Relaxed structures from a DFT study of hexafluoroacetylacetone (enol) adsorbed on Ru(0001), with a quarter layer of O in hcp hollows (2×2)

They can include metastable forms and reference structures, such as a clean host or a free molecule. Learned potentials proposed many of the starting structures, and made any amorphous part.

A slab (C5F6H2O6Ru64), relaxed in r2SCAN+rVV10 with the first 32 atoms held:
83
Lattice="10.788 0 0 -5.394 9.3427 0 0 0 28" pbc="T T F"
Ru 0 1.557 5
Ru 2.697 1.557 5
Ru 5.394 1.557 5
Ru 8.091 1.557 5
Ru -1.349 3.893 5
Ru 1.349 3.893 5
Ru 4.045 3.893 5
Ru 6.743 3.893 5
Ru -2.697 6.229 5
Ru 0 6.229 5
Ru 2.697 6.229 5
Ru 5.394 6.229 5
Ru -4.045 8.564 5
Ru -1.349 8.564 5
Ru 1.349 8.564 5
Ru 4.045 8.564 5
Ru 1.349 0.779 7.126
Ru 4.045 0.779 7.126
Ru 6.743 0.779 7.126
Ru 9.44 0.779 7.126
Ru 0 3.114 7.126
Ru 2.697 3.114 7.126
Ru 5.394 3.114 7.126
Ru 8.091 3.114 7.126
Ru -1.349 5.45 7.126
Ru 1.349 5.45 7.126
Ru 4.045 5.45 7.126
Ru 6.743 5.45 7.126
Ru -2.697 7.786 7.126
Ru 0 7.786 7.126
Ru 2.697 7.786 7.126
Ru 5.394 7.786 7.126
Ru 5.398 1.55 9.211
Ru 0.006 1.558 9.238
Ru -2.696 6.231 9.227
Ru 2.713 6.234 9.193
Ru 2.707 1.528 9.281
Ru 8.095 1.524 9.27
Ru -1.321 3.898 9.255
Ru 1.329 3.911 9.268
Ru 4.068 3.896 9.272
Ru 6.713 3.903 9.261
Ru 0.017 6.208 9.266
Ru 5.406 6.197 9.255
Ru -4.013 8.579 9.269
Ru -1.361 8.576 9.291
Ru 1.364 8.567 9.284
Ru 4.025 8.586 9.258
Ru 2.694 3.116 11.289
Ru 8.062 3.097 11.254
Ru -1.305 5.38 11.342
Ru 4.151 5.402 11.333
Ru 6.656 5.399 11.34
Ru -0.001 7.766 11.339
Ru 5.391 7.785 11.256
Ru 2.716 7.891 11.335
Ru 1.432 0.727 11.357
Ru 3.968 0.732 11.368
Ru 6.82 0.73 11.362
Ru 9.36 0.735 11.358
Ru -0.046 3.195 11.379
Ru 5.392 3.198 11.352
Ru 1.328 5.429 11.39
Ru -2.706 7.883 11.351
O 0.011 1.508 12.489
O 5.392 1.559 12.495
O -2.761 6.252 12.466
O 2.843 6.295 12.472
O -0.571 4.473 13.153
C 0.611 5.202 13.362
F 2.108 3.318 13.736
C 0.392 6.605 13.827
H 1.247 7.267 13.839
C 1.509 4.414 14.327
H -1.638 5.374 14.458
C -0.692 6.99 14.557
F -1.905 9.014 14.629
F 2.494 5.141 14.845
O -1.713 6.236 14.915
F 0.25 9.136 14.851
C -0.822 8.389 15.126
F 0.786 3.919 15.341
F -0.964 8.334 16.455

A slab (C5F6H2O6Ru64), relaxed in r2SCAN+rVV10 with the first 32 atoms held:
83
Lattice="10.788 0 0 -5.394 9.3427 0 0 0 28" pbc="T T F"
Ru 0 1.557 5
Ru 2.697 1.557 5
Ru 5.394 1.557 5
Ru 8.091 1.557 5
Ru -1.349 3.893 5
Ru 1.349 3.893 5
Ru 4.045 3.893 5
Ru 6.743 3.893 5
Ru -2.697 6.229 5
Ru 0 6.229 5
Ru 2.697 6.229 5
Ru 5.394 6.229 5
Ru -4.045 8.564 5
Ru -1.349 8.564 5
Ru 1.349 8.564 5
Ru 4.045 8.564 5
Ru 1.349 0.779 7.126
Ru 4.045 0.779 7.126
Ru 6.743 0.779 7.126
Ru 9.44 0.779 7.126
Ru 0 3.114 7.126
Ru 2.697 3.114 7.126
Ru 5.394 3.114 7.126
Ru 8.091 3.114 7.126
Ru -1.349 5.45 7.126
Ru 1.349 5.45 7.126
Ru 4.045 5.45 7.126
Ru 6.743 5.45 7.126
Ru -2.697 7.786 7.126
Ru 0 7.786 7.126
Ru 2.697 7.786 7.126
Ru 5.394 7.786 7.126
Ru -0.005 1.561 9.192
Ru 5.406 1.564 9.223
Ru -2.695 6.231 9.24
Ru 2.705 6.219 9.212
Ru -1.375 8.575 9.249
Ru 2.694 1.542 9.266
Ru 8.091 1.525 9.251
Ru -1.328 3.911 9.26
Ru 1.341 3.896 9.286
Ru 4.059 3.898 9.296
Ru 6.714 3.912 9.266
Ru 0.005 6.193 9.27
Ru 5.394 6.201 9.286
Ru -4.027 8.576 9.27
Ru 1.38 8.569 9.258
Ru 4.028 8.569 9.268
Ru 4.008 0.71 11.331
Ru 6.838 0.715 11.333
Ru 9.335 0.73 11.326
Ru 8.088 3.11 11.254
Ru -0.024 3.217 11.332
Ru 0.025 7.77 11.251
Ru 5.396 7.788 11.293
Ru 2.697 7.87 11.346
Ru 1.375 0.758 11.384
Ru 2.699 3.094 11.376
Ru 5.408 3.215 11.353
Ru -1.266 5.403 11.358
Ru 1.273 5.403 11.359
Ru 4.13 5.399 11.373
Ru 6.667 5.403 11.36
Ru -2.654 7.876 11.38
O -0.152 1.61 12.468
O 5.471 1.555 12.485
O -2.698 6.189 12.488
O 2.704 6.24 12.481
O -2.09 9.219 13.132
C 2.143 0.604 13.354
C 2.266 2.05 13.717
H 1.307 2.537 13.828
F 6.045 8.077 13.779
H 4.857 1.699 13.987
C 3.283 2.732 14.344
C -4.131 9.173 14.353
O 4.502 2.352 14.643
F 1.801 4.574 14.673
F 3.937 4.976 14.727
F 0.29 0.563 14.887
C 2.994 4.072 15.014
F -3.388 8.685 15.35
F 2.995 3.895 16.345

A slab (C5F6H2O6Ru64), relaxed in r2SCAN+rVV10 with the first 32 atoms held:
83
Lattice="10.788 0 0 -5.394 9.3427 0 0 0 28" pbc="T T F"
Ru 0 1.557 5
Ru 2.697 1.557 5
Ru 5.394 1.557 5
Ru 8.091 1.557 5
Ru -1.349 3.893 5
Ru 1.349 3.893 5
Ru 4.045 3.893 5
Ru 6.743 3.893 5
Ru -2.697 6.229 5
Ru 0 6.229 5
Ru 2.697 6.229 5
Ru 5.394 6.229 5
Ru -4.045 8.564 5
Ru -1.349 8.564 5
Ru 1.349 8.564 5
Ru 4.045 8.564 5
Ru 1.349 0.779 7.126
Ru 4.045 0.779 7.126
Ru 6.743 0.779 7.126
Ru 9.44 0.779 7.126
Ru 0 3.114 7.126
Ru 2.697 3.114 7.126
Ru 5.394 3.114 7.126
Ru 8.091 3.114 7.126
Ru -1.349 5.45 7.126
Ru 1.349 5.45 7.126
Ru 4.045 5.45 7.126
Ru 6.743 5.45 7.126
Ru -2.697 7.786 7.126
Ru 0 7.786 7.126
Ru 2.697 7.786 7.126
Ru 5.394 7.786 7.126
Ru -0.002 1.549 9.249
Ru 2.733 1.543 9.243
Ru 5.402 1.553 9.214
Ru 1.338 3.909 9.248
Ru -2.692 6.233 9.232
Ru 2.691 6.233 9.221
Ru -4.034 8.557 9.243
Ru 4.031 8.568 9.216
Ru 8.104 1.533 9.259
Ru -1.339 3.91 9.255
Ru 4.05 3.889 9.283
Ru 6.725 3.909 9.265
Ru 0.003 6.201 9.275
Ru 5.396 6.215 9.29
Ru -1.368 8.585 9.274
Ru 1.378 8.562 9.28
Ru 1.384 0.816 11.305
Ru 6.803 0.755 11.318
Ru -0.039 3.136 11.281
Ru 2.649 3.086 11.304
Ru 8.135 3.08 11.269
Ru 5.411 3.214 11.348
Ru 1.275 5.407 11.349
Ru -2.714 7.823 11.331
Ru 0.025 7.779 11.288
Ru 5.418 7.804 11.335
Ru 4.001 0.703 11.415
Ru 9.428 0.856 11.354
Ru -1.264 5.395 11.356
Ru 4.117 5.382 11.373
Ru 6.654 5.41 11.367
Ru 2.649 7.807 11.391
O 5.488 1.616 12.476
O 2.691 6.119 12.531
O -2.693 6.194 12.492
O 4.082 8.611 12.531
C 1.896 1.199 13.335
C 3.072 0.275 13.425
O 2.327 2.584 13.409
H -2.62 8.568 13.555
F -0.24 7.821 13.85
H 3.095 2.603 14.046
F -0.245 1.718 14.261
C 4.135 0.626 14.363
C 0.875 0.995 14.442
F -4.865 9.045 14.541
C -0.22 8.878 14.731
F 6.41 0.007 14.756
O 4.266 1.712 14.906
F 1.38 1.363 15.638
F -0.52 8.373 15.925

A slab (C5F6H2O6Ru64), relaxed in r2SCAN+rVV10 with the first 32 atoms held:
83
Lattice="10.788 0 0 -5.394 9.3427 0 0 0 28" pbc="T T F"
Ru 0 1.557 5
Ru 2.697 1.557 5
Ru 5.394 1.557 5
Ru 8.091 1.557 5
Ru -1.349 3.893 5
Ru 1.349 3.893 5
Ru 4.045 3.893 5
Ru 6.743 3.893 5
Ru -2.697 6.229 5
Ru 0 6.229 5
Ru 2.697 6.229 5
Ru 5.394 6.229 5
Ru -4.045 8.564 5
Ru -1.349 8.564 5
Ru 1.349 8.564 5
Ru 4.045 8.564 5
Ru 1.349 0.779 7.126
Ru 4.045 0.779 7.126
Ru 6.743 0.779 7.126
Ru 9.44 0.779 7.126
Ru 0 3.114 7.126
Ru 2.697 3.114 7.126
Ru 5.394 3.114 7.126
Ru 8.091 3.114 7.126
Ru -1.349 5.45 7.126
Ru 1.349 5.45 7.126
Ru 4.045 5.45 7.126
Ru 6.743 5.45 7.126
Ru -2.697 7.786 7.126
Ru 0 7.786 7.126
Ru 2.697 7.786 7.126
Ru 5.394 7.786 7.126
Ru 0.007 1.553 9.216
Ru 5.401 1.553 9.217
Ru -2.691 6.226 9.213
Ru 2.704 6.225 9.217
Ru 2.703 1.532 9.275
Ru 8.097 1.527 9.274
Ru -1.321 3.902 9.268
Ru 1.322 3.906 9.269
Ru 4.072 3.902 9.276
Ru 6.715 3.907 9.269
Ru 0.005 6.202 9.268
Ru 5.4 6.199 9.272
Ru -4.016 8.574 9.272
Ru -1.374 8.58 9.27
Ru 1.378 8.575 9.276
Ru 4.019 8.58 9.27
Ru 2.691 3.12 11.28
Ru 8.09 3.115 11.267
Ru -0.002 7.787 11.269
Ru 5.393 7.787 11.266
Ru 1.431 0.728 11.359
Ru 3.972 0.733 11.358
Ru 6.829 0.73 11.367
Ru 9.365 0.736 11.367
Ru -0.009 3.203 11.354
Ru 5.396 3.202 11.364
Ru -1.268 5.4 11.351
Ru 1.267 5.411 11.356
Ru 4.135 5.402 11.361
Ru 6.667 5.406 11.361
Ru -2.697 7.876 11.361
Ru 2.7 7.873 11.367
O 0.015 1.558 12.502
O 5.398 1.553 12.492
O -2.687 6.226 12.485
O 2.713 6.216 12.493
H 1.855 4.669 14.149
O 2.205 3.736 14.277
F 2.46 1.094 14.362
O 0.545 5.71 14.406
C 1.257 3.061 14.893
F -2.596 4.753 15.014
C -0.231 4.942 14.981
C 0.042 3.563 15.241
F -1.761 6.754 15.174
C 1.689 1.662 15.296
F 0.639 0.872 15.521
C -1.579 5.484 15.499
H -0.68 2.937 15.741
F 2.409 1.732 16.427
F -1.613 5.379 16.842

A slab (C5F6H2O6Ru64), relaxed in rev-vdW-DF2 with the first 32 atoms held:
83
Lattice="10.8452 0 0 -5.4226 9.3922 0 0 0 28.1484" pbc="T T F"
Ru 0 1.565 5.027
Ru 2.711 1.565 5.027
Ru 5.423 1.565 5.027
Ru 8.134 1.565 5.027
Ru -1.356 3.914 5.027
Ru 1.356 3.914 5.027
Ru 4.066 3.914 5.027
Ru 6.779 3.914 5.027
Ru -2.711 6.262 5.027
Ru 0 6.262 5.027
Ru 2.711 6.262 5.027
Ru 5.423 6.262 5.027
Ru -4.066 8.609 5.027
Ru -1.356 8.609 5.027
Ru 1.356 8.609 5.027
Ru 4.066 8.609 5.027
Ru 1.356 0.783 7.164
Ru 4.066 0.783 7.164
Ru 6.779 0.783 7.164
Ru 9.49 0.783 7.164
Ru 0 3.131 7.164
Ru 2.711 3.131 7.164
Ru 5.423 3.131 7.164
Ru 8.134 3.131 7.164
Ru -1.356 5.479 7.164
Ru 1.356 5.479 7.164
Ru 4.066 5.479 7.164
Ru 6.779 5.479 7.164
Ru -2.711 7.827 7.164
Ru 0 7.827 7.164
Ru 2.711 7.827 7.164
Ru 5.423 7.827 7.164
Ru 2.726 6.266 9.244
Ru 2.72 1.539 9.327
Ru 8.137 1.534 9.316
Ru 0.005 1.569 9.291
Ru 5.426 1.558 9.261
Ru -1.331 3.918 9.304
Ru 1.338 3.93 9.317
Ru 4.087 3.916 9.316
Ru 6.752 3.923 9.307
Ru 0.016 6.244 9.316
Ru 5.433 6.233 9.301
Ru -2.71 6.264 9.276
Ru -4.037 8.624 9.315
Ru -1.366 8.619 9.338
Ru 1.368 8.611 9.332
Ru 4.049 8.631 9.306
Ru 2.713 3.131 11.346
Ru 8.104 3.113 11.316
Ru 5.42 7.825 11.317
Ru 1.437 0.734 11.418
Ru 3.991 0.739 11.425
Ru 6.854 0.736 11.42
Ru 9.411 0.741 11.418
Ru -0.046 3.211 11.443
Ru 5.42 3.213 11.41
Ru -1.314 5.41 11.399
Ru 4.17 5.431 11.392
Ru 6.692 5.428 11.398
Ru -0.002 7.805 11.411
Ru -2.723 7.924 11.408
Ru 2.731 7.931 11.393
Ru 1.337 5.456 11.454
O -2.78 6.288 12.528
O 2.858 6.329 12.538
O 0.011 1.517 12.557
O 5.421 1.567 12.56
O -0.585 4.535 13.225
C 0.601 5.274 13.434
F 2.071 3.378 13.907
C 0.369 6.695 13.861
H 1.238 7.354 13.894
C 1.48 4.506 14.447
H -1.637 5.425 14.508
C -0.71 7.067 14.625
F -1.93 9.101 14.798
F 2.471 5.251 14.959
O -1.723 6.295 14.981
F 0.249 9.216 14.969
C -0.827 8.454 15.246
F 0.724 4.062 15.48
F -0.933 8.348 16.588

A slab (C5F6H2O6Ru64), relaxed in vdW-DF2 with the first 32 atoms held:
83
Lattice="11.1785 0 0 -5.5893 9.6809 0 0 0 29.0136" pbc="T T F"
Ru 0 1.613 5.181
Ru 2.795 1.613 5.181
Ru 5.589 1.613 5.181
Ru 8.384 1.613 5.181
Ru -1.398 4.034 5.181
Ru 1.398 4.034 5.181
Ru 4.191 4.034 5.181
Ru 6.987 4.034 5.181
Ru -2.795 6.455 5.181
Ru 0 6.455 5.181
Ru 2.795 6.455 5.181
Ru 5.589 6.455 5.181
Ru -4.191 8.874 5.181
Ru -1.398 8.874 5.181
Ru 1.398 8.874 5.181
Ru 4.191 8.874 5.181
Ru 1.398 0.807 7.384
Ru 4.191 0.807 7.384
Ru 6.987 0.807 7.384
Ru 9.782 0.807 7.384
Ru 0 3.227 7.384
Ru 2.795 3.227 7.384
Ru 5.589 3.227 7.384
Ru 8.384 3.227 7.384
Ru -1.398 5.647 7.384
Ru 1.398 5.647 7.384
Ru 4.191 5.647 7.384
Ru 6.987 5.647 7.384
Ru -2.795 8.068 7.384
Ru 0 8.068 7.384
Ru 2.795 8.068 7.384
Ru 5.589 8.068 7.384
Ru 5.592 1.608 9.536
Ru 2.803 6.455 9.529
Ru 0.005 1.616 9.57
Ru 2.805 1.581 9.616
Ru 8.387 1.577 9.604
Ru -1.367 4.04 9.59
Ru 4.217 4.04 9.61
Ru 6.952 4.047 9.597
Ru 1.374 4.059 9.607
Ru 0.021 6.427 9.604
Ru 5.6 6.42 9.591
Ru -2.791 6.454 9.563
Ru -4.156 8.891 9.602
Ru -1.417 8.891 9.62
Ru 1.418 8.881 9.614
Ru 4.168 8.898 9.591
Ru 2.795 3.228 11.683
Ru 8.351 3.209 11.653
Ru -0.002 8.062 11.706
Ru 5.586 8.067 11.654
Ru 1.493 0.747 11.769
Ru 4.099 0.752 11.781
Ru 7.077 0.751 11.774
Ru 9.686 0.755 11.77
Ru -0.05 3.313 11.787
Ru 5.587 3.324 11.769
Ru -1.341 5.571 11.756
Ru 1.366 5.621 11.845
Ru 4.307 5.595 11.753
Ru 6.889 5.59 11.758
Ru -2.802 8.177 11.764
Ru 2.809 8.186 11.75
O 0.009 1.55 12.893
O 5.587 1.608 12.903
O -2.856 6.482 12.876
O 2.946 6.534 12.896
O -0.552 4.602 13.645
C 0.636 5.331 13.918
F 2.107 3.358 14.245
C 0.41 6.699 14.498
H 1.253 7.372 14.503
C 1.554 4.501 14.855
H -1.694 5.449 15.02
C -0.699 7.069 15.196
F -1.956 9.104 15.25
F 2.608 5.215 15.334
O -1.774 6.309 15.488
F 0.234 9.256 15.534
C -0.856 8.467 15.784
F 0.849 4.026 15.931
F -1.035 8.417 17.138
